Relaxed structures from a DFT study of C at the coincidence interface of Mo(110) with N-terminated WC-type TaN(0001)

They can include metastable forms and reference structures, such as a clean host or a free molecule. Learned potentials proposed many of the starting structures, and made any amorphous part.

A periodic cell (CMo89N56Ta42), relaxed in r2SCAN with the first 43 atoms held:
188
Lattice="0 7.7175 0 -13.6428 0 0 0.6107 1.8029 22.695" pbc="T T T"
Ta -2.503 2.002 19.205
Ta -5.38 2.527 19.199
Ta -0.578 4.255 19.222
Ta -3.467 4.739 19.202
Ta -6.343 5.292 19.223
Ta -1.54 6.986 19.209
Ta -4.421 7.488 19.194
Ta -7.311 8.058 19.226
Ta 0.396 9.234 19.241
Ta -8.296 3.112 19.259
Ta -11.268 3.704 19.316
Ta -9.288 5.874 19.284
Ta -12.262 6.477 19.276
Ta -10.272 8.638 19.3
N -6.949 1.996 20.497
N -7.91 4.771 20.52
N -5.987 6.945 20.514
N -8.869 7.511 20.513
N -9.873 2.564 20.58
N -13.005 3.226 20.629
N -2.207 3.646 20.614
N -5.044 4.138 20.58
N -0.305 5.943 20.621
N -3.147 6.373 20.606
N -12.034 8.201 20.637
N -1.248 8.647 20.626
N -4.09 9.1 20.596
N -10.993 5.407 20.696
Mo -2.553 1.939 22.058
Mo -5.4 2.187 22.071
Mo -0.736 4.326 22.074
Mo -3.5 4.634 22.053
Mo -12.505 6.724 22.143
Mo -1.613 6.983 22.061
Mo -4.436 7.294 22.051
Mo 0.211 9.377 22.099
Mo -10.798 1.793 22.237
Mo -8.129 2.03 22.219
Mo -9.119 4.539 22.16
Mo -6.352 4.677 22.176
Mo -9.86 7.12 22.222
Mo -7.203 7.239 22.205
Mo -11.783 4.179 22.285
Mo -2.379 1.392 1.623
Mo -7.856 1.473 1.624
Mo -5.098 1.473 1.609
Mo -6.012 4.048 1.605
Mo -3.279 4 1.606
Mo -1.465 6.496 1.634
Mo -6.92 6.622 1.627
Mo -4.191 6.601 1.599
Mo -13.327 1.303 1.747
Mo -11.497 3.916 1.741
Mo -0.561 3.897 1.673
Mo -8.784 4.017 1.656
Mo -12.418 6.459 1.729
Mo -9.679 6.568 1.733
Mo -10.59 1.381 1.759
Mo -9.659 2.672 3.934
Mo -6.938 2.72 3.877
Mo -4.218 2.725 3.854
Mo -1.505 2.709 3.897
Mo -10.572 5.243 3.941
Mo -13.327 5.255 3.922
Mo -7.837 5.27 3.89
Mo -5.125 5.301 3.865
Mo -2.407 5.283 3.873
Mo -8.744 7.827 3.925
Mo -0.593 7.836 3.914
Mo -6.032 7.875 3.865
Mo -3.31 7.861 3.864
Mo -12.416 2.677 3.954
Mo -11.497 7.814 3.953
Mo -13.334 1.421 6.149
Mo -10.592 1.371 6.138
Mo -7.843 1.357 6.128
Mo -5.132 1.396 6.075
Mo -2.396 1.422 6.089
Mo -8.75 3.939 6.134
Mo -6.037 3.944 6.082
Mo -11.523 3.978 6.132
Mo -3.307 3.99 6.092
Mo -0.599 4.001 6.138
Mo -9.681 6.501 6.121
Mo -6.939 6.513 6.121
Mo -4.218 6.543 6.076
Mo -1.495 6.57 6.111
Mo -12.427 6.55 6.152
Mo -9.784 2.672 8.309
Mo -4.188 2.702 8.273
Mo -7.854 5.117 8.341
Mo -5.124 5.176 8.329
Mo -3.272 7.909 8.295
Mo -6.961 2.473 8.414
Mo -12.413 2.702 8.4
Mo -1.487 2.802 8.382
Mo -10.574 5.215 8.378
Mo -13.294 5.307 8.406
Mo -2.386 5.371 8.354
Mo -8.775 7.705 8.362
Mo -5.97 7.669 8.362
Mo -11.494 7.799 8.381
Mo -0.571 7.919 8.4
C -8.54 1.628 9.604
Mo -10.351 1.037 10.622
Mo -13.176 1.422 10.63
Mo -2.449 1.82 10.619
Mo -5.322 2.606 10.634
Mo -8.371 3.427 10.624
Mo -11.263 3.782 10.638
Mo -0.5 4.115 10.622
Mo -3.397 4.601 10.636
Mo -12.219 6.458 10.644
Mo -1.454 6.813 10.614
Mo -4.325 7.433 10.637
Mo -7.225 8.107 10.635
Mo -6.34 5.399 10.653
Mo -9.308 6.041 10.653
N -4.106 1.425 12.022
N -2.129 3.597 12.035
N -3.105 6.351 12.027
N -1.155 8.572 12.044
N -7.026 2.077 12.075
N -9.975 2.672 12.069
N -12.862 3.121 12.065
N -5.095 4.231 12.051
N -8.017 4.891 12.1
N -10.924 5.393 12.069
N -0.183 5.841 12.059
N -6.045 7 12.091
N -8.995 7.604 12.096
N -11.894 8.112 12.071
Ta -2.478 1.981 13.449
Ta -13.199 1.466 13.472
Ta -5.41 2.569 13.452
Ta -8.335 3.163 13.461
Ta -11.257 3.705 13.483
Ta -0.528 4.204 13.463
Ta -3.453 4.74 13.452
Ta -6.382 5.347 13.475
Ta -9.313 5.929 13.491
Ta -12.227 6.444 13.481
Ta -1.499 6.948 13.455
Ta -4.423 7.51 13.456
Ta -7.36 8.118 13.462
Ta -10.284 8.679 13.476
N -4.103 1.453 14.889
N -7.036 2.034 14.905
N -9.958 2.596 14.929
N -12.871 3.126 14.922
N -2.152 3.654 14.892
N -5.08 4.216 14.897
N -8.012 4.796 14.923
N -10.931 5.347 14.938
N -0.201 5.872 14.911
N -3.125 6.408 14.89
N -6.056 6.985 14.905
N -8.987 7.561 14.929
N -11.899 8.097 14.928
N -1.176 8.621 14.899
Ta -2.481 2.005 16.328
Ta -5.406 2.558 16.328
Ta -0.532 4.224 16.348
Ta -3.456 4.758 16.326
Ta -6.383 5.319 16.345
Ta -1.506 6.973 16.335
Ta -4.43 7.515 16.325
Ta -7.358 8.083 16.349
Ta 0.442 1.475 16.36
Ta -8.334 3.128 16.364
Ta -11.255 3.687 16.39
Ta -9.309 5.888 16.382
Ta -12.228 6.441 16.378
Ta -10.283 8.649 16.384
N -4.099 1.443 17.75
N -7.024 2.009 17.767
N -9.959 2.579 17.826
N -12.884 3.146 17.807
N -2.162 3.661 17.762
N -5.072 4.199 17.757
N -8.003 4.771 17.789
N -10.94 5.34 17.839
N -0.216 5.893 17.788
N -3.13 6.407 17.753
N -6.044 6.96 17.758
N -8.983 7.532 17.803
N -11.913 8.106 17.819
N -1.189 8.636 17.773

A periodic cell (CMo89N56Ta42), relaxed in r2SCAN with the first 43 atoms held:
188
Lattice="0 7.7175 0 -13.6428 0 0 0.6107 1.8029 22.695" pbc="T T T"
Ta -2.503 2.002 19.205
Ta -5.38 2.527 19.199
Ta -0.578 4.255 19.222
Ta -3.467 4.739 19.202
Ta -6.343 5.292 19.223
Ta -1.54 6.986 19.209
Ta -4.421 7.488 19.194
Ta -7.311 8.058 19.226
Ta 0.396 9.234 19.241
Ta -8.296 3.112 19.259
Ta -11.268 3.704 19.316
Ta -9.288 5.874 19.284
Ta -12.262 6.477 19.276
Ta -10.272 8.638 19.3
N -6.949 1.996 20.497
N -7.91 4.771 20.52
N -5.987 6.945 20.514
N -8.869 7.511 20.513
N -9.873 2.564 20.58
N -13.005 3.226 20.629
N -2.207 3.646 20.614
N -5.044 4.138 20.58
N -0.305 5.943 20.621
N -3.147 6.373 20.606
N -12.034 8.201 20.637
N -1.248 8.647 20.626
N -4.09 9.1 20.596
N -10.993 5.407 20.696
Mo -2.553 1.939 22.058
Mo -5.4 2.187 22.071
Mo -0.736 4.326 22.074
Mo -3.5 4.634 22.053
Mo -12.505 6.724 22.143
Mo -1.613 6.983 22.061
Mo -4.436 7.294 22.051
Mo 0.211 9.377 22.099
Mo -10.798 1.793 22.237
Mo -8.129 2.03 22.219
Mo -9.119 4.539 22.16
Mo -6.352 4.677 22.176
Mo -9.86 7.12 22.222
Mo -7.203 7.239 22.205
Mo -11.783 4.179 22.285
Mo -2.388 1.405 1.624
Mo -7.862 1.483 1.624
Mo -5.104 1.486 1.609
Mo -3.285 4.013 1.604
Mo -6.019 4.059 1.605
Mo -1.47 6.51 1.634
Mo -6.927 6.633 1.625
Mo -4.197 6.612 1.599
Mo -11.502 3.927 1.742
Mo -0.57 3.91 1.67
Mo -8.789 4.026 1.655
Mo -12.424 6.47 1.729
Mo -9.684 6.58 1.735
Mo -13.329 1.317 1.75
Mo -10.595 1.394 1.756
Mo -12.429 2.697 3.948
Mo -9.663 2.695 3.933
Mo -6.949 2.745 3.88
Mo -1.515 2.731 3.896
Mo -4.229 2.753 3.855
Mo -13.335 5.276 3.926
Mo -10.582 5.265 3.942
Mo -7.849 5.296 3.893
Mo -5.131 5.328 3.862
Mo -2.419 5.31 3.875
Mo -8.753 7.852 3.921
Mo -6.043 7.902 3.866
Mo -3.321 7.886 3.863
Mo -0.608 7.863 3.91
Mo -11.499 7.837 3.956
Mo -10.608 1.403 6.133
Mo -7.861 1.403 6.141
Mo -5.14 1.427 6.071
Mo -13.351 1.451 6.147
Mo -2.413 1.46 6.093
Mo -11.522 3.989 6.136
Mo -8.769 3.968 6.136
Mo -6.055 3.995 6.082
Mo -3.315 4.028 6.086
Mo -0.616 4.037 6.136
Mo -6.951 6.548 6.106
Mo -12.455 6.595 6.124
Mo -9.672 6.551 6.136
Mo -4.233 6.589 6.083
Mo -1.518 6.609 6.116
Mo -4.194 2.772 8.275
Mo -10.728 5.325 8.305
Mo -5.123 5.272 8.299
Mo -8.782 7.747 8.347
Mo -3.305 7.975 8.321
Mo -9.703 2.639 8.38
Mo -6.908 2.559 8.368
Mo -12.424 2.73 8.386
Mo -1.498 2.838 8.388
Mo -7.892 5.104 8.409
Mo -13.349 5.352 8.397
Mo -2.416 5.422 8.364
Mo -6.053 7.759 8.354
Mo -11.498 7.863 8.386
Mo -0.582 7.952 8.398
C -9.486 4.315 9.603
Mo -13.172 1.44 10.637
Mo -2.419 1.804 10.612
Mo -5.286 2.519 10.641
Mo -8.168 3.114 10.645
Mo -11.305 3.744 10.62
Mo -0.494 4.115 10.621
Mo -3.407 4.568 10.632
Mo -6.306 5.372 10.645
Mo -9.313 6.13 10.62
Mo -12.222 6.487 10.633
Mo -1.458 6.813 10.615
Mo -4.349 7.374 10.639
Mo -10.255 1.035 10.651
Mo -7.305 8.143 10.662
N -4.081 1.386 12.024
N -2.119 3.582 12.036
N -5.081 4.19 12.04
N -3.097 6.331 12.027
N -1.145 8.563 12.049
N -7.002 2.024 12.107
N -9.948 2.614 12.091
N -12.852 3.112 12.065
N -7.984 4.82 12.077
N -10.931 5.394 12.067
N -0.179 5.84 12.057
N -6.062 6.985 12.064
N -8.972 7.618 12.093
N -11.88 8.112 12.065
Ta -2.466 1.966 13.45
Ta -13.189 1.456 13.472
Ta -5.39 2.542 13.464
Ta -8.324 3.141 13.472
Ta -11.244 3.693 13.474
Ta -0.519 4.195 13.463
Ta -3.444 4.722 13.45
Ta -6.377 5.318 13.464
Ta -9.298 5.9 13.466
Ta -12.218 6.435 13.476
Ta -1.493 6.935 13.455
Ta -4.419 7.487 13.454
Ta -7.347 8.091 13.484
Ta -10.273 8.663 13.489
N -4.093 1.436 14.89
N -7.024 2.016 14.916
N -9.952 2.586 14.933
N -12.862 3.119 14.919
N -2.144 3.642 14.892
N -5.072 4.2 14.896
N -8.005 4.78 14.917
N -10.921 5.335 14.928
N -0.194 5.863 14.91
N -3.119 6.395 14.888
N -6.048 6.964 14.905
N -8.98 7.54 14.929
N -11.894 8.087 14.93
N -1.169 8.611 14.899
Ta -2.475 1.997 16.328
Ta -5.401 2.547 16.332
Ta -0.527 4.218 16.347
Ta -3.45 4.749 16.326
Ta -6.377 5.308 16.342
Ta -1.501 6.965 16.335
Ta -4.425 7.504 16.325
Ta -13.196 1.468 16.36
Ta -8.329 3.117 16.366
Ta -11.25 3.68 16.387
Ta -9.304 5.878 16.376
Ta -12.223 6.433 16.375
Ta -7.353 8.07 16.355
Ta -10.278 8.639 16.387
N -4.096 1.437 17.75
N -7.021 2.003 17.769
N -9.957 2.574 17.826
N -12.88 3.143 17.807
N -2.159 3.657 17.762
N -5.07 4.195 17.757
N -8 4.766 17.788
N -10.937 5.336 17.837
N -0.213 5.889 17.788
N -3.127 6.402 17.753
N -6.041 6.952 17.758
N -8.981 7.524 17.803
N -11.91 8.101 17.819
N -1.186 8.632 17.773

A periodic cell (CMo89N56Ta42), relaxed in r2SCAN with the first 43 atoms held:
188
Lattice="0 7.7175 0 -13.6428 0 0 0.6107 1.8029 22.695" pbc="T T T"
Ta -2.503 2.002 19.205
Ta -5.38 2.527 19.199
Ta -0.578 4.255 19.222
Ta -3.467 4.739 19.202
Ta -6.343 5.292 19.223
Ta -1.54 6.986 19.209
Ta -4.421 7.488 19.194
Ta -7.311 8.058 19.226
Ta 0.396 9.234 19.241
Ta -8.296 3.112 19.259
Ta -11.268 3.704 19.316
Ta -9.288 5.874 19.284
Ta -12.262 6.477 19.276
Ta -10.272 8.638 19.3
N -6.949 1.996 20.497
N -7.91 4.771 20.52
N -5.987 6.945 20.514
N -8.869 7.511 20.513
N -9.873 2.564 20.58
N -13.005 3.226 20.629
N -2.207 3.646 20.614
N -5.044 4.138 20.58
N -0.305 5.943 20.621
N -3.147 6.373 20.606
N -12.034 8.201 20.637
N -1.248 8.647 20.626
N -4.09 9.1 20.596
N -10.993 5.407 20.696
Mo -2.553 1.939 22.058
Mo -5.4 2.187 22.071
Mo -0.736 4.326 22.074
Mo -3.5 4.634 22.053
Mo -12.505 6.724 22.143
Mo -1.613 6.983 22.061
Mo -4.436 7.294 22.051
Mo 0.211 9.377 22.099
Mo -10.798 1.793 22.237
Mo -8.129 2.03 22.219
Mo -9.119 4.539 22.16
Mo -6.352 4.677 22.176
Mo -9.86 7.12 22.222
Mo -7.203 7.239 22.205
Mo -11.783 4.179 22.285
Mo -2.373 1.379 1.624
Mo -7.852 1.463 1.626
Mo -5.091 1.459 1.609
Mo -6.007 4.037 1.607
Mo -3.274 3.989 1.604
Mo -1.456 6.483 1.634
Mo -6.916 6.612 1.627
Mo -4.184 6.589 1.6
Mo -13.317 1.291 1.75
Mo -11.491 3.906 1.742
Mo -0.557 3.884 1.674
Mo -8.78 4.007 1.654
Mo -12.415 6.446 1.725
Mo -9.675 6.557 1.735
Mo -10.586 1.369 1.758
Mo -9.651 2.65 3.933
Mo -6.928 2.693 3.874
Mo -4.211 2.699 3.857
Mo -1.493 2.684 3.896
Mo -13.314 5.23 3.926
Mo -10.57 5.223 3.938
Mo -7.83 5.245 3.893
Mo -5.113 5.274 3.863
Mo -2.397 5.259 3.872
Mo -8.74 7.805 3.929
Mo -3.299 7.835 3.863
Mo -0.583 7.816 3.915
Mo -6.021 7.852 3.864
Mo -12.408 2.656 3.952
Mo -11.484 7.794 3.961
Mo -7.827 1.329 6.127
Mo -5.117 1.346 6.075
Mo -10.591 1.358 6.138
Mo -2.385 1.387 6.093
Mo -8.762 3.89 6.112
Mo -6.025 3.911 6.089
Mo -3.294 3.944 6.087
Mo -0.578 3.965 6.133
Mo -9.662 6.471 6.133
Mo -6.921 6.47 6.114
Mo -4.211 6.514 6.078
Mo -1.478 6.534 6.106
Mo -13.318 1.388 6.152
Mo -11.501 3.935 6.156
Mo -12.41 6.523 6.155
Mo -6.924 2.49 8.345
Mo -4.189 2.612 8.296
Mo -7.843 5.054 8.343
Mo -5.039 5.078 8.339
Mo -2.356 5.316 8.329
Mo -8.844 7.737 8.313
Mo -3.261 7.847 8.279
Mo -9.652 2.57 8.365
Mo -12.362 2.659 8.41
Mo -1.461 2.758 8.377
Mo -10.569 5.154 8.376
Mo -13.285 5.277 8.409
Mo -6.033 7.566 8.418
Mo -11.481 7.769 8.396
Mo -0.559 7.889 8.395
C -7.597 6.656 9.605
Mo -10.308 1.077 10.64
Mo -13.186 1.422 10.631
Mo -2.447 1.847 10.628
Mo -5.368 2.637 10.643
Mo -11.265 3.755 10.648
Mo -0.495 4.112 10.621
Mo -3.374 4.648 10.635
Mo -6.276 5.38 10.625
Mo -9.4 6.046 10.619
Mo -12.221 6.445 10.638
Mo -1.485 6.815 10.615
Mo -4.343 7.536 10.632
Mo -7.431 8.437 10.63
Mo -8.359 3.324 10.652
N -4.124 1.471 12.036
N -2.136 3.614 12.036
N -3.128 6.384 12.017
N -1.166 8.586 12.043
N -7.059 2.16 12.107
N -9.969 2.672 12.07
N -12.868 3.122 12.068
N -5.084 4.254 12.071
N -8.04 4.873 12.099
N -10.938 5.393 12.074
N -0.193 5.849 12.053
N -6.066 7.049 12.073
N -9.019 7.665 12.069
N -11.903 8.122 12.07
Ta -4.443 7.537 13.446
Ta -13.208 1.474 13.472
Ta -2.487 1.998 13.452
Ta -5.416 2.602 13.465
Ta -8.352 3.195 13.488
Ta -11.266 3.715 13.488
Ta -0.534 4.215 13.464
Ta -3.457 4.762 13.453
Ta -6.397 5.376 13.454
Ta -9.324 5.945 13.475
Ta -12.237 6.454 13.481
Ta -1.512 6.961 13.453
Ta -7.371 8.141 13.455
Ta -10.297 8.692 13.485
N -4.111 1.47 14.89
N -7.044 2.052 14.913
N -9.969 2.609 14.939
N -12.878 3.135 14.923
N -2.158 3.667 14.894
N -5.088 4.238 14.897
N -8.02 4.819 14.923
N -10.937 5.358 14.935
N -0.209 5.883 14.91
N -3.135 6.425 14.887
N -6.067 7.004 14.896
N -8.993 7.572 14.924
N -11.908 8.105 14.93
N -1.184 8.632 14.899
Ta -2.486 2.015 16.328
Ta -5.412 2.57 16.331
Ta -0.538 4.232 16.348
Ta -3.461 4.769 16.326
Ta -6.388 5.332 16.34
Ta -1.512 6.981 16.334
Ta -4.436 7.526 16.322
Ta -7.364 8.094 16.347
Ta 0.436 1.482 16.361
Ta -8.34 3.139 16.37
Ta -11.261 3.695 16.393
Ta -9.314 5.899 16.378
Ta -12.234 6.448 16.377
Ta -10.288 8.657 16.386
N -4.102 1.448 17.75
N -7.026 2.014 17.769
N -9.963 2.583 17.829
N -12.887 3.15 17.808
N -2.165 3.666 17.763
N -5.075 4.206 17.757
N -8.005 4.779 17.789
N -10.942 5.345 17.839
N -0.219 5.897 17.788
N -3.133 6.413 17.752
N -6.047 6.965 17.756
N -8.986 7.537 17.803
N -11.916 8.109 17.819
N -1.192 8.64 17.772

A periodic cell (CMo89N56Ta42), relaxed in r2SCAN with the first 43 atoms held:
188
Lattice="0 7.7175 0 -13.6428 0 0 0.6107 1.8029 22.695" pbc="T T T"
Ta -2.503 2.002 19.205
Ta -5.38 2.527 19.199
Ta -0.578 4.255 19.222
Ta -3.467 4.739 19.202
Ta -6.343 5.292 19.223
Ta -1.54 6.986 19.209
Ta -4.421 7.488 19.194
Ta -7.311 8.058 19.226
Ta 0.396 9.234 19.241
Ta -8.296 3.112 19.259
Ta -11.268 3.704 19.316
Ta -9.288 5.874 19.284
Ta -12.262 6.477 19.276
Ta -10.272 8.638 19.3
N -6.949 1.996 20.497
N -7.91 4.771 20.52
N -5.987 6.945 20.514
N -8.869 7.511 20.513
N -9.873 2.564 20.58
N -13.005 3.226 20.629
N -2.207 3.646 20.614
N -5.044 4.138 20.58
N -0.305 5.943 20.621
N -3.147 6.373 20.606
N -12.034 8.201 20.637
N -1.248 8.647 20.626
N -4.09 9.1 20.596
N -10.993 5.407 20.696
Mo -2.553 1.939 22.058
Mo -5.4 2.187 22.071
Mo -0.736 4.326 22.074
Mo -3.5 4.634 22.053
Mo -12.505 6.724 22.143
Mo -1.613 6.983 22.061
Mo -4.436 7.294 22.051
Mo 0.211 9.377 22.099
Mo -10.798 1.793 22.237
Mo -8.129 2.03 22.219
Mo -9.119 4.539 22.16
Mo -6.352 4.677 22.176
Mo -9.86 7.12 22.222
Mo -7.203 7.239 22.205
Mo -11.783 4.179 22.285
Mo -2.363 1.403 1.619
Mo -7.847 1.49 1.619
Mo -5.086 1.488 1.602
Mo -3.266 4.013 1.599
Mo -6 4.065 1.599
Mo -1.448 6.507 1.632
Mo -6.913 6.641 1.62
Mo -4.177 6.612 1.593
Mo -13.305 1.314 1.745
Mo -11.48 3.929 1.737
Mo -0.543 3.905 1.674
Mo -8.774 4.033 1.652
Mo -12.404 6.472 1.728
Mo -9.668 6.583 1.73
Mo -10.578 1.397 1.756
Mo -4.196 2.763 3.837
Mo -5.104 5.343 3.844
Mo -9.636 2.701 3.93
Mo -1.468 2.736 3.882
Mo -6.919 2.76 3.869
Mo -13.285 5.271 3.918
Mo -10.549 5.269 3.942
Mo -7.819 5.308 3.883
Mo -2.374 5.312 3.866
Mo -8.727 7.862 3.92
Mo -6.012 7.912 3.852
Mo -3.281 7.893 3.854
Mo -0.56 7.861 3.915
Mo -12.385 2.698 3.956
Mo -11.463 7.837 3.958
Mo -5.097 1.463 6.048
Mo -13.284 1.44 6.15
Mo -10.557 1.416 6.149
Mo -7.809 1.425 6.119
Mo -2.362 1.472 6.073
Mo -8.726 3.995 6.131
Mo -6.017 4.02 6.065
Mo -0.551 4.023 6.139
Mo -3.269 4.052 6.05
Mo -9.637 6.558 6.134
Mo -6.911 6.586 6.099
Mo -4.186 6.602 6.06
Mo -1.434 6.583 6.075
Mo -11.468 3.992 6.154
Mo -12.38 6.575 6.16
Mo -4.168 2.847 8.207
Mo -3.154 7.872 8.182
Mo -7.838 5.223 8.338
Mo -5.089 5.354 8.289
Mo -2.35 5.376 8.338
Mo -8.748 7.771 8.328
Mo -5.987 7.882 8.349
Mo -9.645 2.623 8.35
Mo -12.352 2.691 8.409
Mo -6.959 2.679 8.352
Mo -1.445 2.813 8.373
Mo -10.54 5.204 8.374
Mo -13.257 5.301 8.407
Mo -11.432 7.794 8.394
Mo -0.534 7.923 8.396
C -4.295 1.241 9.503
Mo -10.288 1.035 10.642
Mo -13.182 1.414 10.623
Mo -2.538 1.807 10.616
Mo -11.248 3.746 10.642
Mo -0.498 4.109 10.614
Mo -3.387 4.616 10.61
Mo -6.355 5.364 10.641
Mo -9.317 6.005 10.646
Mo -12.216 6.449 10.637
Mo -1.457 6.775 10.594
Mo -5.426 2.493 10.698
Mo -8.352 3.245 10.656
Mo -4.467 7.378 10.718
Mo -7.411 8.174 10.654
N -2.151 3.575 12.026
N -5.124 4.192 12.041
N -3.129 6.332 12.032
N -1.19 8.568 12.029
N -4.147 1.404 12.133
N -7.083 2.072 12.07
N -9.969 2.638 12.073
N -12.867 3.11 12.061
N -8.048 4.842 12.079
N -10.931 5.375 12.069
N -0.196 5.832 12.052
N -6.102 6.98 12.076
N -9.011 7.601 12.078
N -11.9 8.105 12.063
Ta -3.472 4.722 13.444
Ta -1.516 6.936 13.444
Ta -13.215 1.453 13.462
Ta -2.496 1.967 13.454
Ta -5.432 2.551 13.479
Ta -8.359 3.151 13.486
Ta -11.27 3.69 13.483
Ta -0.542 4.192 13.455
Ta -6.408 5.322 13.471
Ta -9.326 5.907 13.486
Ta -12.238 6.433 13.474
Ta -4.452 7.485 13.485
Ta -7.384 8.098 13.479
Ta -10.298 8.662 13.485
N -4.116 1.441 14.904
N -7.052 2.018 14.922
N -9.974 2.585 14.938
N -12.884 3.116 14.917
N -2.164 3.643 14.89
N -5.094 4.206 14.901
N -8.026 4.784 14.928
N -10.943 5.336 14.936
N -0.214 5.863 14.903
N -3.136 6.393 14.891
N -6.077 6.968 14.914
N -9.001 7.545 14.934
N -11.913 8.087 14.926
N -1.189 8.61 14.895
Ta -2.489 1.998 16.33
Ta -5.416 2.549 16.338
Ta -0.541 4.217 16.344
Ta -3.463 4.75 16.325
Ta -6.393 5.31 16.348
Ta -1.514 6.965 16.332
Ta -4.439 7.505 16.333
Ta 0.432 1.468 16.357
Ta -8.345 3.119 16.373
Ta -11.266 3.68 16.391
Ta -9.32 5.88 16.383
Ta -12.238 6.434 16.375
Ta -7.37 8.073 16.357
Ta -10.294 8.64 16.387
N -4.103 1.438 17.753
N -7.029 2.004 17.771
N -9.966 2.574 17.829
N -12.89 3.142 17.806
N -2.166 3.658 17.762
N -5.076 4.196 17.759
N -8.008 4.768 17.791
N -10.946 5.336 17.839
N -0.221 5.889 17.787
N -3.133 6.401 17.753
N -6.049 6.953 17.761
N -8.989 7.526 17.805
N -11.919 8.101 17.818
N -1.193 8.631 17.772
